Relaxed structures from a DFT study of the ligand transfer F* + GeCl4 → Cl* + GeFCl3, which hands Cl to a top Hf atom (originally bonded to 5 F and 3 O) on fluorinated monoclinic HfO2(-111), with 18.3 F per nm²

They can include metastable forms and reference structures, such as a clean host or a free molecule. Learned potentials proposed many of the starting structures, and made any amorphous part.

A slab (4 Cl, 48 F, 1 Ge, 36 Hf and 48 O atoms), relaxed in r2SCAN+rVV10 with the first 48 atoms held:
137
Lattice="11.8704 0 0 -4.9449 11.0328 0 0 0 27.5" pbc="T T F"
F 9.338 1.95 6.002
F 3.736 5.632 6
F -1.868 9.308 6
F 6.496 1.331 6.55
F 0.893 5.012 6.549
F 7.156 8.689 6.55
F 2.478 2.904 6.79
F 8.741 6.584 6.793
F 3.136 10.257 6.793
F -0.059 2.375 6.91
F 6.208 6.051 6.912
F 0.603 9.726 6.913
F 7.902 3.656 7.112
F 2.297 7.333 7.113
F -3.308 11.009 7.113
F 10.588 0.273 7.436
F 4.982 3.952 7.436
F -0.624 7.63 7.437
O 4.238 0.622 7.831
Hf 9.644 2.478 7.787
O -1.368 4.301 7.831
Hf 4.039 6.155 7.787
O 4.898 7.978 7.832
Hf -1.566 9.832 7.786
Hf 6.326 0.195 8.047
Hf 0.721 3.875 8.045
Hf 6.986 7.552 8.046
Hf 3.796 2.488 8.232
Hf -1.809 6.166 8.234
Hf 4.457 9.844 8.233
F 8.348 0.873 8.5
F 2.743 4.551 8.499
F -2.862 8.229 8.502
Hf 0.484 0.349 8.714
Hf 6.749 4.027 8.713
Hf 1.143 7.705 8.713
F 1.806 2.053 8.871
O 5.873 2.157 8.941
F 8.072 5.729 8.873
O 0.267 5.835 8.941
F 2.467 9.407 8.875
O 6.533 9.512 8.942
O -0.677 2.062 9.205
O 5.588 5.74 9.205
O -0.017 9.419 9.206
O 8.494 3.226 9.455
O 2.889 6.904 9.455
O -2.716 10.583 9.456
O 3.811 2.912 10.171
O -1.794 6.592 10.171
O 4.472 10.267 10.173
O 6.604 0.204 10.483
O 0.995 3.879 10.478
O 7.26 7.558 10.479
O 0.211 0.251 10.816
O 6.477 3.926 10.816
O 0.871 7.606 10.815
Hf 5.502 1.973 11.09
Hf -0.102 5.65 11.088
Hf 6.165 9.326 11.09
O 4.211 0.42 11.268
Hf -0.293 2.311 11.298
O -1.396 4.097 11.266
Hf 5.971 5.988 11.296
O 4.871 7.774 11.272
Hf 0.369 9.666 11.298
O 9.631 1.684 11.537
Hf 8.531 3.472 11.512
O 4.025 5.361 11.533
Hf 2.923 7.146 11.513
O -1.578 9.04 11.536
Hf -2.681 10.827 11.514
Hf 8.345 0.128 11.719
Hf 2.737 3.808 11.716
Hf -2.867 7.487 11.715
O 1.76 1.852 11.988
O 8.023 5.53 11.984
O 2.422 9.202 11.988
O 7.245 1.903 12.342
O 1.637 5.579 12.332
O -3.965 9.259 12.333
O 4.432 2.867 12.638
O -1.175 6.539 12.638
O 5.093 10.215 12.644
O -0.256 2.568 13.351
O 5.996 6.222 13.352
O 0.4 9.911 13.351
O 2.651 0.052 13.607
O 8.911 3.733 13.606
O 3.304 7.393 13.61
F 0.17 0.06 13.924
O 2.368 3.624 13.856
F 6.437 3.728 13.941
O -3.239 7.297 13.851
F 0.826 7.404 13.936
O 3.027 10.966 13.852
Hf 1.49 1.761 14.087
Hf 7.753 5.44 14.082
Hf 2.15 9.109 14.088
F 5.49 1.22 14.309
F -0.113 4.898 14.318
F 6.159 8.557 14.303
Hf 4.444 3.285 14.577
Hf -1.164 6.96 14.575
Hf 5.112 10.636 14.578
Hf 7.525 1.9 14.733
Hf 1.914 5.58 14.761
Hf -3.689 9.254 14.761
O 9.61 1.477 14.913
Hf -1.413 3.302 15.036
O 4.003 5.153 14.977
Hf 4.854 6.978 15.039
O -1.598 8.83 14.958
Hf -0.749 10.656 15.035
F 3.247 1.833 15.381
F -2.361 5.503 15.38
F 3.92 9.174 15.371
F 0.325 2.105 15.692
F 6.604 5.8 15.692
F 0.985 9.465 15.686
F 8.33 3.357 15.913
F 2.706 7.067 15.914
F -2.88 10.738 15.91
F 5.773 2.865 16.014
F 0.169 6.546 16.014
F 6.487 10.187 15.983
F 7.342 0.735 16.217
F 1.746 4.428 16.249
F 8.039 8.091 16.245
F 4.523 0.156 16.816
F -1.083 3.834 16.815
F 5.173 7.506 16.822
Cl 9.907 0.774 18.162
Cl 2.553 9.347 18.497
Cl 6.721 1.638 19.232
Ge 8.206 0.143 19.285
Cl 3.887 10.875 21.281

A slab (4 Cl, 48 F, 1 Ge, 36 Hf and 48 O atoms), relaxed in r2SCAN+rVV10 with the first 48 atoms held:
137
Lattice="11.8704 0 0 -4.9449 11.0328 0 0 0 27.5" pbc="T T F"
F 9.338 1.95 6.002
F 3.736 5.632 6
F -1.868 9.308 6
F 6.496 1.331 6.55
F 0.893 5.012 6.549
F 7.156 8.689 6.55
F 2.478 2.904 6.79
F 8.741 6.584 6.793
F 3.136 10.257 6.793
F -0.059 2.375 6.91
F 6.208 6.051 6.912
F 0.603 9.726 6.913
F 7.902 3.656 7.112
F 2.297 7.333 7.113
F -3.308 11.009 7.113
F 10.588 0.273 7.436
F 4.982 3.952 7.436
F -0.624 7.63 7.437
O 4.238 0.622 7.831
Hf 9.644 2.478 7.787
O -1.368 4.301 7.831
Hf 4.039 6.155 7.787
O 4.898 7.978 7.832
Hf -1.566 9.832 7.786
Hf 6.326 0.195 8.047
Hf 0.721 3.875 8.045
Hf 6.986 7.552 8.046
Hf 3.796 2.488 8.232
Hf -1.809 6.166 8.234
Hf 4.457 9.844 8.233
F 8.348 0.873 8.5
F 2.743 4.551 8.499
F -2.862 8.229 8.502
Hf 0.484 0.349 8.714
Hf 6.749 4.027 8.713
Hf 1.143 7.705 8.713
F 1.806 2.053 8.871
O 5.873 2.157 8.941
F 8.072 5.729 8.873
O 0.267 5.835 8.941
F 2.467 9.407 8.875
O 6.533 9.512 8.942
O -0.677 2.062 9.205
O 5.588 5.74 9.205
O -0.017 9.419 9.206
O 8.494 3.226 9.455
O 2.889 6.904 9.455
O -2.716 10.583 9.456
O 3.811 2.912 10.171
O -1.794 6.593 10.171
O 4.472 10.268 10.173
O 6.603 0.203 10.482
O 0.996 3.88 10.478
O 7.261 7.558 10.478
O 0.211 0.251 10.816
O 6.477 3.927 10.816
O 0.871 7.606 10.815
Hf 5.503 1.972 11.09
Hf -0.101 5.65 11.089
Hf 6.164 9.327 11.09
O 4.212 0.419 11.269
Hf -0.293 2.311 11.296
O -1.396 4.098 11.264
Hf 5.972 5.988 11.296
O 4.871 7.774 11.271
Hf 0.369 9.666 11.298
O 9.631 1.684 11.536
Hf 8.53 3.471 11.512
O 4.025 5.361 11.533
Hf 2.924 7.147 11.513
O -1.578 9.04 11.536
Hf -2.68 10.825 11.514
Hf 8.344 0.129 11.719
Hf 2.737 3.809 11.716
Hf -2.867 7.487 11.715
O 1.761 1.852 11.987
O 8.024 5.531 11.984
O 2.421 9.204 11.989
O 7.245 1.902 12.338
O 1.638 5.58 12.331
O -3.966 9.258 12.331
O 4.432 2.865 12.64
O -1.175 6.54 12.638
O 5.092 10.215 12.643
O -0.259 2.563 13.348
O 5.996 6.221 13.352
O 0.397 9.903 13.354
O 2.655 0.053 13.605
O 8.916 3.735 13.604
O 3.311 7.4 13.608
F 0.172 0.053 13.933
O 2.367 3.622 13.858
F 6.438 3.724 13.945
O -3.24 7.297 13.855
F 0.83 7.4 13.943
O 3.023 10.967 13.856
Hf 1.491 1.759 14.083
Hf 7.754 5.438 14.082
Hf 2.15 9.108 14.089
F 5.492 1.213 14.314
F -0.111 4.894 14.315
F 6.157 8.56 14.308
Hf 4.445 3.282 14.578
Hf -1.163 6.957 14.575
Hf 5.11 10.634 14.578
Hf 7.522 1.894 14.751
Hf 1.912 5.573 14.77
Hf -3.692 9.249 14.767
O 9.608 1.474 14.92
Hf -1.413 3.299 15.033
O 4.002 5.149 14.977
Hf 4.853 6.974 15.036
O -1.599 8.826 14.963
Hf -0.751 10.652 15.035
F 3.245 1.831 15.383
F -2.361 5.504 15.381
F 3.914 9.18 15.381
F 0.322 2.112 15.682
F 6.603 5.798 15.691
F 0.996 9.476 15.695
F 8.335 3.362 15.913
F 2.708 7.064 15.911
F -2.882 10.733 15.905
F 5.776 2.859 16.015
F 0.168 6.538 16.016
F 6.467 10.196 15.998
F 7.355 0.743 16.243
F 1.747 4.422 16.259
F 8.03 8.094 16.255
F 4.506 0.152 16.82
F -1.062 3.852 16.807
F 5.174 7.506 16.818
Cl 9.727 1.025 18.213
Cl 1.317 1.218 18.598
Ge -0.55 1.539 19.534
Cl -0.747 3.556 20.113
Cl 11.176 0.289 21.232

A slab (4 Cl, 48 F, 1 Ge, 36 Hf and 48 O atoms), relaxed in r2SCAN+rVV10 with the first 48 atoms held:
137
Lattice="11.8704 0 0 -4.9449 11.0328 0 0 0 27.5" pbc="T T F"
F 9.338 1.95 6.002
F 3.736 5.632 6
F -1.868 9.308 6
F 6.496 1.331 6.55
F 0.893 5.012 6.549
F 7.156 8.689 6.55
F 2.478 2.904 6.79
F 8.741 6.584 6.793
F 3.136 10.257 6.793
F -0.059 2.375 6.91
F 6.208 6.051 6.912
F 0.603 9.726 6.913
F 7.902 3.656 7.112
F 2.297 7.333 7.113
F -3.308 11.009 7.113
F 10.588 0.273 7.436
F 4.982 3.952 7.436
F -0.624 7.63 7.437
O 4.238 0.622 7.831
Hf 9.644 2.478 7.787
O -1.368 4.301 7.831
Hf 4.039 6.155 7.787
O 4.898 7.978 7.832
Hf -1.566 9.832 7.786
Hf 6.326 0.195 8.047
Hf 0.721 3.875 8.045
Hf 6.986 7.552 8.046
Hf 3.796 2.488 8.232
Hf -1.809 6.166 8.234
Hf 4.457 9.844 8.233
F 8.348 0.873 8.5
F 2.743 4.551 8.499
F -2.862 8.229 8.502
Hf 0.484 0.349 8.714
Hf 6.749 4.027 8.713
Hf 1.143 7.705 8.713
F 1.806 2.053 8.871
O 5.873 2.157 8.941
F 8.072 5.729 8.873
O 0.267 5.835 8.941
F 2.467 9.407 8.875
O 6.533 9.512 8.942
O -0.677 2.062 9.205
O 5.588 5.74 9.205
O -0.017 9.419 9.206
O 8.494 3.226 9.455
O 2.889 6.904 9.455
O -2.716 10.583 9.456
O 3.812 2.914 10.169
O -1.794 6.59 10.174
O 4.472 10.268 10.172
O 6.601 0.202 10.478
O 0.995 3.882 10.477
O 7.263 7.558 10.484
O 0.211 0.249 10.816
O 6.476 3.928 10.815
O 0.871 7.606 10.816
Hf 5.504 1.972 11.088
Hf -0.101 5.65 11.09
Hf 6.163 9.328 11.091
O 4.209 0.42 11.264
Hf -0.294 2.311 11.295
O -1.394 4.097 11.27
Hf 5.974 5.988 11.299
O 4.871 7.774 11.27
Hf 0.367 9.666 11.297
O 9.63 1.684 11.533
Hf 8.529 3.47 11.514
O 4.027 5.362 11.537
Hf 2.925 7.148 11.513
O -1.58 9.039 11.536
Hf -2.679 10.826 11.512
Hf 8.343 0.132 11.716
Hf 2.739 3.808 11.712
Hf -2.866 7.482 11.721
O 1.758 1.853 11.982
O 8.026 5.525 11.989
O 2.422 9.207 11.986
O 7.243 1.903 12.331
O 1.64 5.58 12.332
O -3.965 9.256 12.342
O 4.431 2.86 12.636
O -1.174 6.537 12.648
O 5.091 10.221 12.639
O 0.401 9.922 13.346
O -0.269 2.545 13.351
O 6.006 6.23 13.354
O 2.648 0.058 13.605
O 8.916 3.723 13.608
O 3.31 7.405 13.608
O 2.367 3.618 13.849
F 0.171 0.049 13.943
F 6.434 3.724 13.941
O -3.241 7.288 13.857
F 0.829 7.413 13.926
O 3.026 10.978 13.857
Hf 1.488 1.761 14.081
Hf 7.755 5.431 14.091
Hf 2.149 9.116 14.081
F 5.492 1.216 14.318
F -0.106 4.881 14.309
F 6.146 8.574 14.312
Hf 4.442 3.278 14.574
Hf -1.154 6.958 14.583
Hf 5.102 10.639 14.578
Hf -3.689 9.253 14.737
Hf 7.517 1.898 14.769
Hf 1.92 5.573 14.757
O -1.604 8.831 14.913
O 9.605 1.474 14.975
Hf -1.411 3.298 15.034
O 4.012 5.148 14.955
Hf 4.855 6.977 15.04
Hf -0.754 10.656 15.037
F 3.243 1.826 15.381
F -2.348 5.5 15.381
F 3.901 9.187 15.383
F 0.337 2.121 15.69
F 6.6 5.795 15.696
F 0.98 9.466 15.68
F 8.311 3.389 15.909
F 2.732 7.046 15.913
F -2.88 10.714 15.911
F 5.773 2.861 16.015
F 0.23 6.513 15.986
F 6.426 10.225 16.016
F 1.779 4.405 16.239
F 7.995 8.108 16.231
F 7.352 0.744 16.257
F 4.522 0.155 16.818
F -1.093 3.824 16.819
F 5.176 7.512 16.82
Cl -1.534 8.037 18.113
Cl 1.818 8.795 18.665
Cl 0.662 5.564 19.125
Ge 0.191 7.609 19.3
Cl -0.285 8.081 21.304

A slab (1 Cl, 47 F, 36 Hf and 48 O atoms), relaxed in r2SCAN+rVV10 with the first 48 atoms held:
132
Lattice="11.8704 0 0 -4.9449 11.0328 0 0 0 27.5" pbc="T T F"
F 9.338 1.95 6.002
F 3.736 5.632 6
F -1.868 9.308 6
F 6.496 1.331 6.55
F 0.893 5.012 6.549
F 7.156 8.689 6.55
F 2.478 2.904 6.79
F 8.741 6.584 6.793
F 3.136 10.257 6.793
F -0.059 2.375 6.91
F 6.208 6.051 6.912
F 0.603 9.726 6.913
F 7.902 3.656 7.112
F 2.297 7.333 7.113
F -3.308 11.009 7.113
F 10.588 0.273 7.436
F 4.982 3.952 7.436
F -0.624 7.63 7.437
O 4.238 0.622 7.831
Hf 9.644 2.478 7.787
O -1.368 4.301 7.831
Hf 4.039 6.155 7.787
O 4.898 7.978 7.832
Hf -1.566 9.832 7.786
Hf 6.326 0.195 8.047
Hf 0.721 3.875 8.045
Hf 6.986 7.552 8.046
Hf 3.796 2.488 8.232
Hf -1.809 6.166 8.234
Hf 4.457 9.844 8.233
F 8.348 0.873 8.5
F 2.743 4.551 8.499
F -2.862 8.229 8.502
Hf 0.484 0.349 8.714
Hf 6.749 4.027 8.713
Hf 1.143 7.705 8.713
F 1.806 2.053 8.871
O 5.873 2.157 8.941
F 8.072 5.729 8.873
O 0.267 5.835 8.941
F 2.467 9.407 8.875
O 6.533 9.512 8.942
O -0.677 2.062 9.205
O 5.588 5.74 9.205
O -0.017 9.419 9.206
O 8.494 3.226 9.455
O 2.889 6.904 9.455
O -2.716 10.583 9.456
O 3.811 2.887 10.17
O -1.803 6.605 10.17
O 4.464 10.242 10.204
O 6.622 0.189 10.528
O 0.995 3.88 10.459
O 7.255 7.588 10.504
O 0.215 0.248 10.823
O 6.472 3.908 10.813
O 0.867 7.605 10.81
Hf 5.515 1.959 11.093
Hf -0.129 5.66 11.097
Hf 6.155 9.34 11.137
O -1.399 4.09 11.201
O 4.222 0.413 11.291
Hf -0.308 2.313 11.257
Hf 5.969 5.99 11.29
O 4.872 7.775 11.323
Hf 0.379 9.651 11.319
O 9.619 1.681 11.459
Hf 8.534 3.468 11.498
O 4.007 5.353 11.492
Hf 2.917 7.144 11.496
O -1.587 9.043 11.521
Hf -2.672 10.819 11.52
Hf 2.737 3.809 11.679
Hf -2.858 7.479 11.736
Hf 8.368 0.108 11.793
O 7.989 5.542 11.942
O 1.741 1.873 11.99
O 2.428 9.156 12.034
O 1.609 5.573 12.323
O 7.255 1.888 12.375
O -3.958 9.28 12.394
O 4.443 2.882 12.632
O -1.188 6.52 12.653
O 5.113 10.245 12.737
O -0.286 2.588 13.331
O 5.946 6.101 13.347
O 0.371 9.804 13.371
O 9.058 3.922 13.51
O 2.661 0.12 13.595
O 3.264 7.261 13.603
O 2.396 3.656 13.831
O 8.587 7.236 13.869
O 2.915 10.847 13.91
F 6.474 3.66 13.962
F 0.132 0.151 14.099
Hf 1.503 1.796 14.062
Hf 7.738 5.407 14.062
F 0.743 7.308 14.08
O 9.41 1.559 14.24
F 6.176 8.427 14.227
Hf 2.105 8.991 14.159
F 5.409 1.157 14.254
F -0.14 4.941 14.495
Hf 4.447 3.292 14.568
Hf 1.98 5.595 14.638
Hf 7.4 1.767 14.709
Hf -1.271 6.908 14.667
Hf 5.047 10.747 14.7
Hf -3.762 9.199 14.793
Hf 10.403 3.182 14.906
O -1.681 8.824 14.886
Hf 4.871 6.967 15.033
Hf -0.804 10.606 15.021
O 4.008 5.142 15.051
F 3.975 9.108 15.32
F 3.211 1.891 15.391
F -2.402 5.381 15.497
F 0.527 2.649 15.628
F 6.607 5.791 15.693
F 0.947 9.486 15.725
F 8.345 3.253 15.782
F 2.558 7.213 15.821
F -2.933 10.724 15.891
F 5.766 2.75 15.994
F 6.449 9.927 15.979
F 7.483 0.654 16.243
F 1.698 4.771 16.311
F -0.281 6.79 16.309
F 8.098 7.987 16.258
F 4.469 0.186 16.78
Cl 10.354 1.391 16.796
F 5.083 7.397 16.854

A molecule (3 Cl, 1 F and 1 Ge atoms), relaxed in r2SCAN+rVV10:
5
pbc="F F F"
F -0.57 0.05 -1.648
Ge -0.012 0.001 -0.035
Cl 1.545 -1.411 0.051
Cl -1.635 -0.569 1.178
Cl 0.672 1.93 0.455
